Relaxed structures from a DFT study of AlMe3 adsorbed on β-Si3N4(10-10) with 4.5 NH2 and 4.5 NH per nm²

They can include metastable forms and reference structures, such as a clean host or a free molecule. Learned potentials proposed many of the starting structures, and made any amorphous part.

A slab (AlC3H39N54Si36), relaxed in r2SCAN+rVV10 with the first 48 atoms held:
133
Lattice="11.5584 0 0 -1.5723 11.451 0 0 0 30" pbc="T T F"
H 10.957 0.417 5
H 8.768 2.325 5
H 6.58 4.234 5
H 4.391 6.143 5
H 2.203 8.051 5
H 0.014 9.96 5
H 4.838 0.961 6.159
H 2.649 2.869 6.159
H 0.461 4.778 6.159
H 9.831 6.686 6.159
H 7.642 8.595 6.159
H 5.454 10.504 6.159
Si 10.872 0.317 6.477
Si 8.683 2.225 6.477
Si 6.495 4.134 6.477
Si 4.306 6.042 6.477
Si 2.118 7.951 6.477
Si -0.071 9.859 6.477
N 5.232 0.477 6.955
N 9.247 0.663 6.975
N 3.044 2.386 6.955
N 7.058 2.571 6.975
N 0.855 4.294 6.955
N 4.87 4.48 6.975
N 10.225 6.203 6.955
N 2.681 6.388 6.975
N 8.037 8.111 6.955
N 0.493 8.297 6.975
N 5.848 10.02 6.955
N 9.863 10.205 6.975
N 0.355 1.511 7.179
N 9.725 3.42 7.179
N 7.536 5.328 7.179
N 5.348 7.237 7.179
N 3.159 9.145 7.179
N 0.971 11.054 7.179
Si 1.998 1.187 7.629
Si -0.191 3.095 7.629
Si 9.18 5.003 7.629
Si 6.991 6.912 7.629
Si 4.803 8.82 7.629
Si 2.614 10.729 7.629
Si 6.138 1.516 7.997
Si 3.95 3.425 7.997
Si 1.761 5.333 7.997
Si -0.427 7.242 7.997
Si 8.943 9.15 7.997
Si 6.754 11.059 7.997
N 7.254 0.607 8.948
N 2.872 4.412 8.945
N 0.686 6.324 8.945
N 10.059 8.234 8.942
N 7.866 10.138 8.939
N 5.071 2.511 8.95
N 2.118 1.277 9.36
N -0.072 3.177 9.357
N 9.295 5.082 9.356
N 7.111 7.001 9.356
N 4.928 8.91 9.36
N 2.736 10.818 9.36
Si 3.245 0.366 10.315
Si 1.058 2.273 10.316
Si 10.439 4.186 10.307
Si 8.245 6.095 10.301
Si 6.048 7.993 10.313
Si 3.861 9.904 10.313
Si 7.384 0.739 10.672
Si 5.201 2.651 10.678
Si 3.004 4.56 10.668
Si 0.822 6.473 10.671
Si 10.198 8.37 10.664
Si 7.997 10.267 10.656
N 9.026 0.396 11.119
N 4.646 4.232 11.129
N 2.46 6.143 11.133
N 0.275 8.057 11.145
N 9.633 9.947 11.131
N 6.849 2.325 11.179
N 4.17 1.433 11.288
N 1.965 3.352 11.282
N -0.229 5.271 11.279
N 9.147 7.171 11.279
N 6.954 9.068 11.307
N 4.775 10.979 11.298
N 0.166 1.248 11.411
N 9.55 3.148 11.389
N 7.347 5.072 11.382
N 5.164 6.965 11.394
N 2.976 8.874 11.39
N 0.776 10.795 11.399
Si 10.073 1.562 11.837
Si 7.925 3.519 11.833
Si -0.866 11.108 11.847
Si 5.708 5.385 11.851
Si 3.528 7.293 11.862
Si 1.347 9.214 11.867
H 7.304 8.622 12.145
H 4.367 1.101 12.221
H 9.334 6.846 12.218
H 5.087 10.559 12.163
H 2.001 3.157 12.272
H -0.16 5.048 12.263
N 9.76 1.353 13.529
N -1.007 10.79 13.539
N 7.917 3.482 13.611
N 5.63 5.072 13.551
N 3.461 7.003 13.56
N 1.311 8.961 13.575
H -0.35 3.716 13.653
H 7.89 6.822 13.683
H 9.578 0.405 13.822
H 8.238 2.545 13.886
H 6.948 3.634 13.915
H 4.682 5.173 13.9
H 9.695 10.376 13.872
H 2.554 7.22 13.961
H 0.437 9.277 13.983
H 6.226 5.664 14.119
H 4.179 7.456 14.111
H 2.073 9.405 14.072
H 0.919 0.005 14.21
H 10.37 1.807 14.196
H 9.431 7.205 14.436
C 8.528 6.589 14.542
C 10.947 4.254 14.571
H -0.008 5.171 14.578
Al 9.004 4.661 14.85
H -0.229 3.648 15.403
H 8.008 6.971 15.43
C 8.317 3.993 16.582
H 8.49 2.919 16.724
H 7.239 4.153 16.702
H 8.797 4.494 17.431

A slab (AlC3H39N54Si36), relaxed in r2SCAN+rVV10 with the first 48 atoms held:
133
Lattice="11.5584 0 0 -1.5723 11.451 0 0 0 30" pbc="T T F"
H 10.957 0.417 5
H 8.768 2.325 5
H 6.58 4.234 5
H 4.391 6.143 5
H 2.203 8.051 5
H 0.014 9.96 5
H 4.838 0.961 6.159
H 2.649 2.869 6.159
H 0.461 4.778 6.159
H 9.831 6.686 6.159
H 7.642 8.595 6.159
H 5.454 10.504 6.159
Si 10.872 0.317 6.477
Si 8.683 2.225 6.477
Si 6.495 4.134 6.477
Si 4.306 6.042 6.477
Si 2.118 7.951 6.477
Si -0.071 9.859 6.477
N 5.232 0.477 6.955
N 9.247 0.663 6.975
N 3.044 2.386 6.955
N 7.058 2.571 6.975
N 0.855 4.294 6.955
N 4.87 4.48 6.975
N 10.225 6.203 6.955
N 2.681 6.388 6.975
N 8.037 8.111 6.955
N 0.493 8.297 6.975
N 5.848 10.02 6.955
N 9.863 10.205 6.975
N 0.355 1.511 7.179
N 9.725 3.42 7.179
N 7.536 5.328 7.179
N 5.348 7.237 7.179
N 3.159 9.145 7.179
N 0.971 11.054 7.179
Si 1.998 1.187 7.629
Si -0.191 3.095 7.629
Si 9.18 5.003 7.629
Si 6.991 6.912 7.629
Si 4.803 8.82 7.629
Si 2.614 10.729 7.629
Si 6.138 1.516 7.997
Si 3.95 3.425 7.997
Si 1.761 5.333 7.997
Si -0.427 7.242 7.997
Si 8.943 9.15 7.997
Si 6.754 11.059 7.997
N 7.25 0.601 8.945
N 5.063 2.509 8.946
N 2.876 4.414 8.944
N 0.688 6.329 8.949
N 7.867 10.142 8.945
N 10.062 8.236 8.952
N 2.122 1.274 9.352
N -0.077 3.172 9.351
N 9.297 5.084 9.355
N 7.114 6.996 9.361
N 4.93 8.903 9.36
N 2.743 10.815 9.358
Si 3.249 0.366 10.304
Si 1.049 2.259 10.304
Si 10.421 4.164 10.305
Si 8.239 6.079 10.311
Si 6.052 7.992 10.313
Si 3.869 9.904 10.309
Si 7.379 0.74 10.672
Si 5.196 2.644 10.671
Si 2.997 4.535 10.667
Si 0.806 6.452 10.675
Si 10.183 8.369 10.682
Si 7.994 10.281 10.671
N 9.014 0.407 11.14
N 6.831 2.321 11.143
N 4.638 4.221 11.149
N 2.448 6.117 11.134
N 9.629 9.948 11.143
N 0.265 8.033 11.186
N 4.158 1.433 11.286
N 1.949 3.338 11.273
N -0.241 5.249 11.278
N 9.136 7.16 11.305
N 6.952 9.067 11.306
N 4.771 10.973 11.303
N 0.164 1.229 11.379
N 9.536 3.137 11.384
N 7.347 5.052 11.386
N 5.155 6.954 11.392
N 2.974 8.856 11.377
N 0.781 10.781 11.365
Si 3.517 7.273 11.813
Si 1.342 9.218 11.84
Si 10.092 1.559 11.856
Si 7.908 3.472 11.86
Si 5.715 5.373 11.853
Si -0.852 11.105 11.852
H 7.305 8.633 12.15
H 4.362 1.104 12.218
H 2.046 3.09 12.246
H -0.095 4.97 12.238
H 9.431 6.76 12.186
H 5.118 10.542 12.15
H 3.469 3.459 13.539
N 10.041 1.283 13.559
N 7.87 3.204 13.566
N 5.652 5.144 13.551
H 0.149 6.584 13.649
N 3.328 7.077 13.585
N 1.39 9.067 13.576
N -0.903 10.82 13.553
H 2.645 7.838 13.828
H 9.738 11.028 13.936
H 9.135 1.515 13.955
H 6.975 3.454 13.971
H 4.8 4.865 14.014
H 0.468 9.05 13.998
H 1.886 9.845 14
H 10.754 1.773 14.088
H 8.595 3.695 14.077
H 4.2 7.287 14.063
H -0.219 11.34 14.091
H 6.258 5.674 14.16
C 2.924 3.765 14.436
H -0.113 5.02 14.428
H 1.992 3.181 14.45
C 0.435 5.969 14.507
Al 2.394 5.68 14.753
H 3.514 3.402 15.287
H 0.034 6.48 15.39
C 3.099 6.316 16.492
H 4.19 6.224 16.576
H 2.856 7.365 16.696
H 2.687 5.74 17.328

A slab (AlC3H39N54Si36), relaxed in r2SCAN+rVV10 with the first 48 atoms held:
133
Lattice="11.5584 0 0 -1.5723 11.451 0 0 0 30" pbc="T T F"
H 10.957 0.417 5
H 8.768 2.325 5
H 6.58 4.234 5
H 4.391 6.143 5
H 2.203 8.051 5
H 0.014 9.96 5
H 4.838 0.961 6.159
H 2.649 2.869 6.159
H 0.461 4.778 6.159
H 9.831 6.686 6.159
H 7.642 8.595 6.159
H 5.454 10.504 6.159
Si 10.872 0.317 6.477
Si 8.683 2.225 6.477
Si 6.495 4.134 6.477
Si 4.306 6.042 6.477
Si 2.118 7.951 6.477
Si -0.071 9.859 6.477
N 5.232 0.477 6.955
N 9.247 0.663 6.975
N 3.044 2.386 6.955
N 7.058 2.571 6.975
N 0.855 4.294 6.955
N 4.87 4.48 6.975
N 10.225 6.203 6.955
N 2.681 6.388 6.975
N 8.037 8.111 6.955
N 0.493 8.297 6.975
N 5.848 10.02 6.955
N 9.863 10.205 6.975
N 0.355 1.511 7.179
N 9.725 3.42 7.179
N 7.536 5.328 7.179
N 5.348 7.237 7.179
N 3.159 9.145 7.179
N 0.971 11.054 7.179
Si 1.998 1.187 7.629
Si -0.191 3.095 7.629
Si 9.18 5.003 7.629
Si 6.991 6.912 7.629
Si 4.803 8.82 7.629
Si 2.614 10.729 7.629
Si 6.138 1.516 7.997
Si 3.95 3.425 7.997
Si 1.761 5.333 7.997
Si -0.427 7.242 7.997
Si 8.943 9.15 7.997
Si 6.754 11.059 7.997
N 7.25 0.596 8.938
N 5.065 2.515 8.946
N 0.684 6.32 8.945
N 10.056 8.232 8.946
N 7.87 10.143 8.943
N 2.883 4.42 8.95
N 2.12 1.275 9.36
N -0.07 3.184 9.36
N 9.299 5.086 9.356
N 7.107 6.99 9.356
N 4.923 8.908 9.356
N 2.74 10.819 9.36
Si 3.245 0.361 10.313
Si 1.057 2.273 10.316
Si 10.428 4.181 10.316
Si 8.251 6.093 10.307
Si 6.056 8.002 10.301
Si 3.859 9.9 10.312
Si 7.38 0.723 10.656
Si 5.194 2.646 10.671
Si 3.012 4.559 10.678
Si 0.816 6.468 10.67
Si 10.19 8.38 10.672
Si 8.008 10.278 10.665
N 9.016 0.404 11.135
N 6.835 2.302 11.113
N 2.457 6.139 11.133
N 0.27 8.05 11.134
N 9.643 9.963 11.145
N 4.66 4.232 11.179
N 4.16 1.434 11.299
N 1.982 3.34 11.288
N -0.224 5.259 11.283
N 9.139 7.179 11.281
N 6.956 9.08 11.279
N 4.765 10.976 11.309
N 0.161 1.25 11.398
N 9.534 3.155 11.408
N 7.361 5.051 11.385
N 5.16 6.979 11.382
N 2.975 8.872 11.392
N 0.788 10.78 11.388
Si 10.079 1.565 11.848
Si 7.883 3.465 11.833
Si 5.738 5.424 11.832
Si 3.521 7.293 11.851
Si 1.34 9.2 11.861
Si -0.842 11.119 11.867
H 5.138 10.514 12.13
H 4.489 1.001 12.152
H 2.183 3.005 12.219
H 7.141 8.757 12.219
H -0.186 5.062 12.273
H 9.208 6.954 12.264
N 9.956 1.251 13.542
N 7.565 3.236 13.522
N 5.739 5.385 13.61
H 9.067 5.564 13.623
N 3.452 6.986 13.553
N 1.276 8.909 13.559
N -0.879 10.861 13.573
H 5.758 8.713 13.744
H 7.327 2.296 13.795
H 9.073 0.914 13.892
H 6.041 4.442 13.882
H 4.776 5.557 13.922
H 2.508 7.094 13.91
H 0.369 9.126 13.96
H 9.8 11.162 13.979
H 4.058 7.575 14.115
H 1.993 9.366 14.109
H -0.125 11.314 14.075
H 10.358 1.908 14.196
H 8.179 3.658 14.205
H 7.367 9.046 14.366
C 8.808 6.071 14.559
H 9.431 6.973 14.604
C 6.455 8.463 14.551
Al 6.875 6.523 14.847
H 9.172 5.425 15.369
H 6.023 8.872 15.473
C 6.188 5.854 16.578
H 6.335 4.774 16.705
H 5.116 6.039 16.712
H 6.689 6.33 17.428

A slab (H30N54Si36), relaxed in r2SCAN+rVV10 with the first 48 atoms held:
120
Lattice="11.5584 0 0 -1.5723 11.451 0 0 0 26" pbc="T T F"
H 10.957 0.417 5
H 8.768 2.325 5
H 6.58 4.234 5
H 4.391 6.143 5
H 2.203 8.051 5
H 0.014 9.96 5
H 4.838 0.961 6.159
H 2.649 2.869 6.159
H 0.461 4.778 6.159
H 9.831 6.686 6.159
H 7.642 8.595 6.159
H 5.454 10.504 6.159
Si 10.872 0.317 6.477
Si 8.683 2.225 6.477
Si 6.495 4.134 6.477
Si 4.306 6.042 6.477
Si 2.118 7.951 6.477
Si -0.071 9.859 6.477
N 5.232 0.477 6.955
N 9.247 0.663 6.975
N 3.044 2.386 6.955
N 7.058 2.571 6.975
N 0.855 4.294 6.955
N 4.87 4.48 6.975
N 10.225 6.203 6.955
N 2.681 6.388 6.975
N 8.037 8.111 6.955
N 0.493 8.297 6.975
N 5.848 10.02 6.955
N 9.863 10.205 6.975
N 0.355 1.511 7.179
N 9.725 3.42 7.179
N 7.536 5.328 7.179
N 5.348 7.237 7.179
N 3.159 9.145 7.179
N 0.971 11.054 7.179
Si 1.998 1.187 7.629
Si -0.191 3.095 7.629
Si 9.18 5.003 7.629
Si 6.991 6.912 7.629
Si 4.803 8.82 7.629
Si 2.614 10.729 7.629
Si 6.138 1.516 7.997
Si 3.95 3.425 7.997
Si 1.761 5.333 7.997
Si -0.427 7.242 7.997
Si 8.943 9.15 7.997
Si 6.754 11.059 7.997
N 7.251 0.603 8.944
N 5.066 2.51 8.948
N 2.871 4.415 8.944
N 0.683 6.324 8.945
N 10.055 8.233 8.947
N 7.867 10.141 8.943
N 2.123 1.266 9.36
N -0.065 3.173 9.358
N 9.307 5.081 9.357
N 7.12 6.998 9.355
N 4.932 8.906 9.358
N 2.743 10.812 9.358
Si 3.242 0.345 10.309
Si 1.05 2.252 10.31
Si 10.42 4.156 10.311
Si 8.23 6.066 10.304
Si 6.041 7.974 10.306
Si 3.855 9.886 10.308
Si 7.361 0.729 10.67
Si 5.189 2.634 10.679
Si 2.988 4.537 10.672
Si 0.801 6.446 10.672
Si 10.172 8.352 10.674
Si 7.982 10.254 10.667
N 8.992 0.374 11.136
N 4.618 4.204 11.146
N 2.432 6.112 11.146
N 0.246 8.021 11.149
N 6.824 2.302 11.17
N 9.614 9.929 11.153
N 4.15 1.413 11.308
N 1.952 3.322 11.307
N 7.323 5.024 11.34
N -0.241 5.234 11.301
N 9.126 7.142 11.307
N 6.942 9.045 11.316
N 4.759 10.957 11.312
N 0.151 1.211 11.374
N 9.53 3.105 11.368
N 5.143 6.931 11.355
N 2.96 8.841 11.361
N 0.772 10.751 11.363
Si 10.071 1.529 11.817
Si 5.704 5.359 11.836
Si 3.518 7.266 11.839
Si 1.333 9.175 11.841
Si -0.855 11.085 11.845
Si 7.91 3.483 11.873
H 4.535 0.949 12.121
H 2.325 2.873 12.134
H 9.478 6.696 12.145
H 7.369 8.55 12.09
H 5.19 10.46 12.083
H 0.079 4.821 12.167
N 9.959 1.2 13.516
N 5.673 5.105 13.541
N 3.478 7.01 13.549
N 7.963 3.486 13.584
N 1.292 8.916 13.55
N -0.876 10.831 13.557
H 9.074 0.895 13.888
H 4.775 5.348 13.947
H 2.574 7.255 13.942
H 0.386 9.15 13.943
H 8.618 2.874 14.035
H 9.788 11.089 13.957
H 7.087 3.574 14.078
H 6.409 5.579 14.05
H 4.195 7.512 14.06
H 2.001 9.429 14.062
H -0.149 11.333 14.052
H 10.476 1.749 14.187
